Relaxed structures from a DFT study of randomly placed Ti atoms on Ta sites in Ta2N (P-3m1); 12.1 per 100 lattice sites, or 18% of the Ta sites

They can include metastable forms, forms that only their symmetry keeps from distorting, and reference structures, such as a clean host or a free molecule. Many lattices were held, and may come from another functional. Learned potentials proposed many of the starting structures, and made any amorphous part.

A periodic cell (66 N, 108 Ta and 24 Ti atoms), relaxed in PBEsol with the lattice free:
198
Lattice="6.1181 -5.2853 9.6018 9.1766 10.5932 0.0125 -7.6501 7.959 9.6202" pbc="T T T"
N 9.158 10.585 0.021
Ta -0.005 1.759 1.242
Ta 4.589 4.418 1.231
Ta 6.107 7.076 1.246
Ta 7.63 9.713 1.259
Ti 1.517 0.883 3.629
Ta 4.575 0.889 3.582
Ta -0.005 3.542 3.587
Ta 3.051 3.544 3.596
Ta 6.118 3.548 3.581
Ta 1.524 6.197 3.584
Ta 4.594 6.206 3.596
Ta 7.654 6.209 3.597
Ta 3.077 8.842 3.584
Ti 6.124 8.841 3.644
Ti 9.162 8.846 3.643
Ta 4.592 11.476 3.593
Ta 7.641 11.464 3.597
N 3.047 0.004 4.809
N -1.549 2.64 4.811
N 1.52 2.62 4.794
N 4.585 2.657 4.816
N 7.654 2.663 4.809
N -0.028 5.321 4.795
N 3.05 5.345 4.823
N 6.125 5.313 4.826
N 9.196 5.29 4.824
N 1.566 7.953 4.825
N 4.587 7.991 4.825
N 7.643 7.997 4.811
N 10.673 7.961 4.802
N 3.083 10.613 4.845
N 6.114 10.564 4.831
N 9.166 10.575 4.81
N 4.57 13.247 4.843
Ta 1.515 -0.881 6.029
Ti 4.581 -0.876 5.981
Ta -0.007 1.755 6.03
Ta 3.049 1.757 6.034
Ta 6.116 1.766 6.037
Ta -1.539 4.419 6.031
Ta 1.521 4.421 6.028
Ta 4.575 4.431 6.041
Ta 0.004 7.077 6.029
Ti 3.064 7.079 5.987
Ta 6.099 7.098 6.033
Ta 9.159 7.077 6.048
Ta 12.229 7.066 6.045
Ta 1.549 9.723 6.04
Ti 4.596 9.721 5.992
Ti 7.633 9.718 5.992
Ti 3.065 12.366 5.997
Ti 4.588 15 6.001
Ta 7.652 4.429 6.052
Ta 6.102 12.352 6.055
Ta 3.054 -1.756 8.379
Ta 6.115 -1.74 8.378
Ta 1.526 0.898 8.391
Ta 4.588 0.904 8.388
Ta 7.642 0.916 8.389
Ta -3.071 3.535 8.378
Ta 0.003 3.544 8.398
Ta 6.131 3.548 8.405
Ta 3.065 3.554 8.401
Ti 9.176 3.558 8.44
Ta 12.221 3.552 8.386
Ta -4.588 6.193 8.388
Ta -1.523 6.191 8.387
Ta 1.54 6.197 8.389
Ta 4.594 6.199 8.393
Ta 7.669 6.176 8.392
Ti 10.696 6.175 8.442
Ta 13.747 6.191 8.389
Ta -3.054 8.849 8.389
Ta 0.008 8.842 8.381
Ta 6.11 8.845 8.379
Ta 9.178 8.83 8.392
Ta 3.067 8.855 8.38
Ta -1.524 11.493 8.397
Ta 1.544 11.482 8.386
Ti 4.581 11.483 8.434
Ta 7.632 11.475 8.391
Ta 0.009 14.132 8.404
Ta 3.067 14.123 8.388
N 4.584 -2.633 9.62
N 7.64 -2.625 9.608
N 3.057 0.014 9.615
N 6.115 0.049 9.632
N 9.172 0.029 9.615
N -1.54 2.646 9.609
N 4.608 2.641 9.637
N 1.539 2.682 9.637
N 7.654 2.688 9.628
N 10.68 2.702 9.616
N -3.06 5.303 9.615
N 0.033 5.302 9.626
N 3.042 5.301 9.641
N 6.145 5.307 9.637
N 9.191 5.277 9.619
N 12.19 5.299 9.621
N 10.699 7.925 9.597
N -4.59 7.953 9.619
N -1.522 7.958 9.619
N 1.542 7.997 9.624
N 4.593 7.992 9.634
N 7.637 7.956 9.613
N -3.062 10.606 9.628
N 0.043 10.594 9.628
N 3.077 10.606 9.628
N 6.068 10.602 9.618
N 9.161 10.597 9.628
N 1.565 13.241 9.639
N 4.563 13.205 9.617
N -1.529 13.268 9.631
N -0.015 15.911 9.629
N 3.057 15.891 9.63
Ta 7.634 -0.865 10.845
Ta 0 1.777 10.844
Ti 6.127 1.788 10.798
Ta 9.171 1.803 10.841
Ta -1.525 4.421 10.835
Ti 1.528 4.425 10.795
Ta 4.594 4.42 10.843
Ti 7.658 4.42 10.79
Ti 10.689 4.43 10.788
Ta -3.059 7.071 10.847
Ta 0.016 7.072 10.84
Ta 3.064 7.081 10.842
Ta 9.169 7.051 10.836
Ta 12.217 7.058 10.837
Ta -1.513 9.727 10.846
Ti 1.549 9.733 10.793
Ti 4.574 9.733 10.792
Ti 3.06 12.346 10.79
Ta 0.01 12.364 10.845
Ta 6.096 12.356 10.844
Ta 4.585 -0.864 10.85
Ta 3.058 1.782 10.859
Ta -6.125 7.069 10.86
Ta 6.114 7.074 10.85
Ta -4.592 9.724 10.852
Ta 7.633 9.723 10.857
Ta 10.702 9.709 10.85
Ta 1.524 15.009 10.866
Ta 4.581 14.996 10.851
Ta 3.05 -1.732 13.195
Ti 1.537 0.892 13.235
Ti 4.583 0.899 13.234
Ta 0.006 3.539 13.182
Ta 3.068 3.538 13.182
Ta 6.123 3.547 13.183
Ta -4.604 6.21 13.203
Ta -1.535 6.196 13.2
Ta 1.536 6.2 13.191
Ta 4.6 6.205 13.187
Ta 7.659 6.201 13.192
Ta -0.01 8.849 13.199
Ti 6.127 8.84 13.242
Ta 9.179 8.849 13.209
Ta 3.067 8.857 13.182
Ta 1.53 11.502 13.184
Ta 4.585 11.491 13.186
Ta 7.649 11.478 13.201
Ta 6.104 14.146 13.217
Ta 3.05 14.155 13.204
N 3.042 0.028 14.402
N 1.534 2.633 14.399
N -1.525 2.66 14.415
N 4.593 2.67 14.408
N -3.078 5.343 14.443
N 0.003 5.305 14.42
N 3.088 5.293 14.423
N 6.108 5.294 14.429
N -1.558 7.954 14.436
N 1.54 7.974 14.42
N 4.609 7.982 14.403
N 7.655 7.953 14.421
N 3.057 10.646 14.44
N 6.113 10.586 14.408
N 9.222 10.605 14.424
N 4.551 13.239 14.443
Ta 0.005 1.762 15.642
Ta 3.066 1.768 15.626
Ta -1.536 4.431 15.648
Ta 1.537 4.417 15.645
Ti 4.592 4.424 15.59
Ta -0.008 7.076 15.643
Ta 3.066 7.067 15.638
Ta 6.123 7.077 15.641
Ta 4.585 9.731 15.647
Ta 7.653 9.72 15.642
Ti 3.05 12.383 15.611
Ta 1.536 9.732 15.654
Ta 6.105 12.373 15.652
Ta -0.009 3.561 18.007
Ta 1.533 6.217 17.995
Ta 3.054 8.88 18.001
Ta 7.647 11.5 18.01

A periodic cell (66 N, 108 Ta and 24 Ti atoms), relaxed in PBEsol with the lattice free:
198
Lattice="10.7062 7.9478 0.009 -4.5793 7.9465 9.6137 7.6511 -7.9419 9.6187" pbc="T T T"
Ta 3.053 1.763 1.233
Ti 4.585 4.417 1.184
Ti 7.641 4.418 1.186
Ta 9.19 7.053 1.234
Ta 3.052 -1.755 3.575
Ti 1.527 0.874 3.637
Ta 4.583 0.882 3.58
Ti 7.661 0.889 3.624
Ta 0.01 3.525 3.593
Ta 3.05 3.534 3.578
Ta 6.126 3.531 3.565
Ta 9.183 3.532 3.578
Ta 4.591 6.185 3.58
Ta 7.652 6.181 3.583
Ta 10.713 6.193 3.587
Ta 9.201 8.824 3.6
N 4.583 -2.644 4.805
N 3.016 0.003 4.804
N 6.147 0.012 4.786
N 1.518 2.609 4.803
N 4.58 2.65 4.804
N 7.651 2.636 4.788
N 10.701 2.656 4.801
N 0.027 5.305 4.797
N 3.038 5.308 4.798
N 6.125 5.309 4.816
N 9.213 5.292 4.821
N 12.215 5.32 4.837
N 7.663 7.938 4.821
N 4.603 7.963 4.831
N 10.742 7.96 4.835
N 9.204 10.58 4.847
Ta 6.117 -3.525 6.047
Ta 4.579 -0.869 6.024
Ta 7.65 -0.876 6.04
Ti 0.014 1.755 5.984
Ta 3.05 1.759 6.035
Ta 6.126 1.768 6.024
Ta 9.186 1.765 6.028
Ta 12.225 1.776 6.029
Ta -1.522 4.41 6.044
Ta 1.529 4.402 6.036
Ta 4.593 4.418 6.031
Ta 7.665 4.413 6.039
Ti 10.71 4.417 5.985
Ta 13.749 4.428 6.037
Ta 3.066 7.063 6.04
Ti 12.231 7.068 5.992
Ti 4.592 9.707 6.001
Ta 0.009 7.055 6.05
Ta 6.122 7.069 6.062
Ta 9.203 7.062 6.057
Ta 7.654 9.707 6.055
Ti 7.667 -4.406 8.445
Ta 3.061 -1.76 8.38
Ta 6.138 -1.777 8.395
Ti 9.187 -1.776 8.445
Ta 12.225 -1.776 8.406
Ti 1.534 0.884 8.427
Ta 4.585 0.881 8.386
Ta 7.655 0.881 8.393
Ta 10.71 0.888 8.391
Ta 13.774 0.89 8.402
Ta 16.842 0.885 8.396
Ta 0.007 3.538 8.381
Ta 3.057 3.535 8.39
Ta 12.246 3.548 8.387
Ta 15.312 3.534 8.406
Ta 6.121 3.551 8.391
Ta 9.183 3.551 8.379
Ti -1.535 6.185 8.447
Ta 1.527 6.182 8.402
Ta 4.606 6.198 8.401
Ti 7.649 6.193 8.444
Ta 10.715 6.193 8.377
Ta -0.008 8.834 8.406
Ta 3.077 8.833 8.397
Ti 6.129 8.828 8.447
Ta 9.18 8.821 8.386
Ta 4.601 11.487 8.389
Ta 7.65 11.492 8.392
Ti 6.135 14.132 8.446
N 6.162 -5.291 9.607
N 9.182 -5.271 9.601
N 4.566 -2.652 9.626
N 7.677 -2.663 9.6
N 10.707 -2.67 9.617
N 13.77 -2.665 9.645
N 3.02 0.003 9.608
N 6.12 -0.006 9.621
N 9.185 -0.033 9.604
N 12.232 -0.005 9.63
N 15.305 0 9.634
N 1.533 2.644 9.604
N 4.59 2.654 9.616
N 7.661 2.661 9.614
N 10.712 2.658 9.62
N 13.767 2.689 9.637
N 0.001 5.294 9.611
N 3.047 5.295 9.631
N 6.145 5.346 9.623
N 9.173 5.323 9.597
N 12.261 5.317 9.64
N -1.548 7.915 9.621
N 7.626 7.938 9.602
N 10.751 7.945 9.612
N 1.541 7.954 9.627
N 4.635 7.952 9.628
N -0.023 10.623 9.629
N 3.075 10.62 9.641
N 6.12 10.573 9.608
N 9.176 10.593 9.619
N 4.596 13.24 9.618
N 7.651 13.29 9.612
N 6.148 15.86 9.622
Ta 7.656 -6.187 10.849
Ta 6.123 -3.524 10.846
Ta 4.578 -0.881 10.841
Ta 3.054 1.764 10.836
Ta 6.122 1.769 10.847
Ta 9.183 1.758 10.85
Ta -1.523 4.425 10.828
Ti 1.531 4.411 10.789
Ta 4.594 4.425 10.841
Ta 7.652 4.432 10.842
Ta 10.719 4.431 10.842
Ti 13.766 4.428 10.804
Ti -3.052 7.059 10.788
Ta -0.001 7.058 10.846
Ti 6.13 7.075 10.797
Ta 9.18 7.077 10.832
Ti 12.24 7.063 10.789
Ta 7.651 9.705 10.846
Ta 10.723 9.709 10.835
Ta 6.127 12.365 10.836
Ta 9.187 -3.532 10.853
Ta 7.653 -0.889 10.851
Ta 10.706 -0.899 10.857
Ta 13.772 -0.898 10.855
Ta 12.247 1.772 10.854
Ta 15.298 1.777 10.85
Ta 3.075 7.063 10.857
Ta 1.53 9.729 10.854
Ta 4.593 9.71 10.859
Ta 6.13 -1.768 13.202
Ti 9.187 -1.763 13.25
Ta 1.539 0.885 13.187
Ta 4.592 0.886 13.211
Ta 7.659 0.879 13.208
Ta 10.715 0.885 13.218
Ta 13.778 0.899 13.212
Ta 0.011 3.538 13.179
Ta 3.069 3.541 13.19
Ta 6.131 3.538 13.201
Ta 9.193 3.529 13.212
Ta 12.249 3.542 13.204
Ta 15.307 3.529 13.216
Ta 1.543 6.191 13.192
Ta 4.6 6.205 13.188
Ta 7.657 6.192 13.195
Ta 10.727 6.186 13.195
Ta 13.772 6.187 13.195
Ti 6.126 8.837 13.238
Ta 9.181 8.828 13.196
Ta 7.653 11.489 13.198
N 4.589 -2.643 14.43
N 3.047 -0.016 14.446
N 6.119 -0.001 14.444
N 9.181 -0.03 14.424
N 1.54 2.648 14.423
N 7.657 2.649 14.438
N 4.592 2.664 14.437
N 3.086 5.305 14.423
N 6.12 5.305 14.43
N 9.185 5.307 14.427
N 10.741 7.937 14.44
N 4.602 7.974 14.397
N 7.626 7.964 14.412
N 9.192 10.605 14.42
N 10.751 2.641 14.452
N 13.754 2.649 14.464
N 12.248 5.327 14.451
Ta 9.187 7.079 15.646
Ti 12.243 7.065 15.617
Ta 4.587 -0.885 15.673
Ta 3.066 1.761 15.669
Ta 6.127 1.769 15.679
Ta 9.192 1.768 15.662
Ta 4.598 4.42 15.68
Ta 7.657 4.424 15.671
Ta 10.725 4.419 15.66
Ta 13.769 4.413 15.679
Ta 6.124 7.074 15.66
Ta 10.717 9.713 15.66
Ta 4.598 0.889 18.013
Ta 9.18 3.532 18.025
Ta 10.719 6.181 18.009
Ti 6.125 3.543 18.071

A periodic cell (66 N, 108 Ta and 24 Ti atoms), relaxed in PBEsol with the lattice free:
198
Lattice="-6.1017 5.2932 9.6122 -10.7068 -7.9455 -4.8212 3.0619 -10.5821 9.6168" pbc="T T T"
Ta -12.218 -7.053 -1.257
Ta -7.641 -4.427 -1.251
Ta -10.681 -9.703 -1.241
Ti -9.17 -7.058 -1.205
Ta -4.58 -4.414 -1.223
N -9.146 -10.61 0.005
N -10.674 -7.927 -0.029
N -7.675 -7.941 -0.035
N -12.22 -5.26 -0.012
N -9.181 -5.318 -0.038
N -6.099 -5.298 0.009
N -4.586 -2.624 0.013
Ti -7.643 -11.483 1.165
Ta -9.171 -8.832 1.215
Ta -6.127 -8.832 1.212
Ta -10.704 -6.17 1.206
Ta -7.646 -6.182 1.21
Ti -4.589 -6.18 1.173
Ta -9.188 -3.534 1.205
Ta -6.118 -3.535 1.231
Ta -3.069 -3.54 1.231
Ti -4.586 -0.886 1.185
Ta -1.524 -0.872 1.23
Ta -7.628 -14.996 3.57
Ta -9.166 -12.357 3.57
Ta -6.106 -12.372 3.562
Ta -10.692 -9.712 3.588
Ta -7.65 -9.719 3.577
Ta -4.576 -9.719 3.57
Ta -12.222 -7.064 3.58
Ta -9.178 -7.07 3.584
Ta -6.121 -7.067 3.568
Ta -3.046 -7.063 3.564
Ta -13.748 -4.412 3.559
Ta -10.702 -4.418 3.562
Ta -7.637 -4.413 3.569
Ta -4.575 -4.41 3.564
Ta -1.517 -4.419 3.577
Ta -9.165 -1.764 3.562
Ti -6.105 -1.764 3.616
Ta -3.05 -1.764 3.575
Ta -4.58 0.879 3.572
N -7.629 -18.486 4.814
N -9.139 -15.851 4.822
N -6.111 -15.854 4.8
N -7.639 -13.255 4.824
N -4.595 -13.258 4.776
N -10.665 -13.217 4.829
N -12.194 -10.58 4.837
N -9.186 -10.586 4.836
N -6.127 -10.614 4.801
N -3.039 -10.607 4.766
N -10.7 -7.97 4.837
N -7.67 -7.97 4.819
N -13.723 -7.936 4.834
N -4.58 -7.944 4.795
N -1.534 -7.939 4.802
N -15.242 -5.302 4.818
N -12.244 -5.312 4.817
N -9.19 -5.302 4.807
N -6.11 -5.298 4.802
N -3.033 -5.31 4.818
N -0.009 -5.302 4.823
N -1.522 -2.65 4.801
N -13.75 -2.64 4.793
N -10.713 -2.642 4.785
N -7.616 -2.631 4.775
N -4.602 -2.642 4.789
N -9.197 0.016 4.769
N -6.11 -0.026 4.786
N -3.039 0.01 4.801
Ti -7.634 -16.744 5.979
Ti -9.16 -14.113 5.978
Ti -6.119 -14.122 5.973
Ti -10.692 -11.469 5.986
Ta -7.652 -11.485 6.042
Ta -4.583 -11.486 6.014
Ta -1.537 -11.473 6.016
Ti -12.219 -8.828 5.994
Ti -9.18 -8.837 5.998
Ta -6.121 -8.83 6.028
Ta -3.052 -8.831 6.02
Ta -0.006 -8.813 6.029
Ti -13.751 -6.187 5.983
Ta -10.705 -6.194 6.046
Ta -7.647 -6.188 6.03
Ta -4.58 -6.18 6.034
Ti -1.528 -6.18 5.986
Ta 1.538 -6.16 6.032
Ta -15.284 -3.528 6.027
Ta -12.234 -3.537 6.033
Ta -9.171 -3.525 6.018
Ta -6.12 -3.526 6.025
Ta -3.057 -3.535 6.03
Ta 0.008 -3.535 6.04
Ta -13.766 -0.866 6.018
Ta -10.709 -0.874 6.01
Ta -7.647 -0.878 6.019
Ta -4.582 -0.883 6.031
Ta -1.518 -0.879 6.031
Ta -6.108 1.764 6.027
Ta -3.044 1.775 6.03
Ta -7.634 -14.989 8.349
Ta -10.683 -14.976 8.363
Ta -6.117 -12.358 8.37
Ta -3.05 -12.352 8.381
Ta -12.209 -12.345 8.366
Ti -9.171 -12.348 8.42
Ta 0.008 -12.342 8.391
Ta -13.735 -9.695 8.371
Ta -10.691 -9.706 8.374
Ta -7.647 -9.714 8.379
Ta -4.577 -9.704 8.395
Ta -1.515 -9.696 8.386
Ta 1.54 -9.694 8.406
Ta -15.263 -7.072 8.372
Ti -12.224 -7.068 8.43
Ta -9.18 -7.064 8.382
Ta -6.116 -7.061 8.391
Ta -3.046 -7.05 8.377
Ta 0.02 -7.044 8.393
Ta -13.737 -4.422 8.37
Ta -10.7 -4.415 8.389
Ta -7.635 -4.409 8.393
Ta -4.571 -4.414 8.39
Ta -1.511 -4.407 8.397
Ta -12.218 -1.768 8.384
Ta -9.163 -1.763 8.39
Ta -6.1 -1.761 8.389
Ta -3.031 -1.757 8.406
Ta -7.629 0.879 8.388
Ta -4.565 0.88 8.4
Ta -6.093 3.532 8.399
N -10.66 -13.203 9.611
N -7.684 -13.232 9.591
N -4.582 -13.238 9.603
N -12.194 -10.571 9.625
N -9.197 -10.615 9.602
N -6.116 -10.597 9.61
N -3.023 -10.6 9.627
N -0.019 -10.596 9.636
N -10.734 -7.955 9.608
N -13.709 -7.929 9.619
N -7.657 -7.945 9.622
N -4.574 -7.911 9.626
N -1.516 -7.93 9.62
N -12.239 -5.343 9.608
N -9.172 -5.303 9.621
N -6.089 -5.304 9.633
N -3.065 -5.304 9.634
N -10.689 -2.627 9.628
N -7.635 -2.619 9.632
N -4.579 -2.645 9.628
N -9.161 -0.023 9.639
N -6.126 -0.017 9.635
N -7.634 2.645 9.622
Ti -9.172 -14.104 10.767
Ti -10.693 -11.472 10.779
Ta -7.662 -11.476 10.829
Ta -4.584 -11.466 10.843
Ti -12.224 -8.821 10.78
Ta -9.183 -8.834 10.849
Ta -6.109 -8.815 10.842
Ta -3.049 -8.822 10.842
Ta 0.023 -8.815 10.838
Ta -10.71 -6.192 10.843
Ti -4.574 -6.17 10.793
Ta -1.509 -6.16 10.844
Ta -3.037 -3.526 10.84
Ti -7.643 -0.883 10.798
Ta -4.566 -0.869 10.848
Ta -6.102 1.758 10.839
Ta -7.632 -6.176 10.856
Ta -9.17 -3.526 10.853
Ta -6.111 -3.528 10.855
Ta -12.215 -12.333 13.168
Ta -9.164 -12.33 13.16
Ti -10.687 -9.697 13.222
Ti -7.645 -9.698 13.221
Ta -4.574 -9.705 13.179
Ti -9.162 -7.064 13.224
Ta -6.12 -7.056 13.175
Ta -3.046 -7.048 13.19
Ti -7.633 -4.414 13.232
Ta -4.578 -4.411 13.189
Ta -6.106 -1.768 13.196
N -9.177 -10.565 14.374
N -7.654 -7.949 14.375
N -4.583 -7.935 14.411
N -1.507 -7.93 14.408
N -6.127 -5.279 14.401
N -3.033 -5.274 14.421
N -4.563 -2.637 14.415
Ta -9.175 -8.816 15.615
Ta -6.118 -8.816 15.633
Ta -4.578 -6.166 15.646
Ta -1.5 -6.16 15.642
Ta -3.027 -3.511 15.651
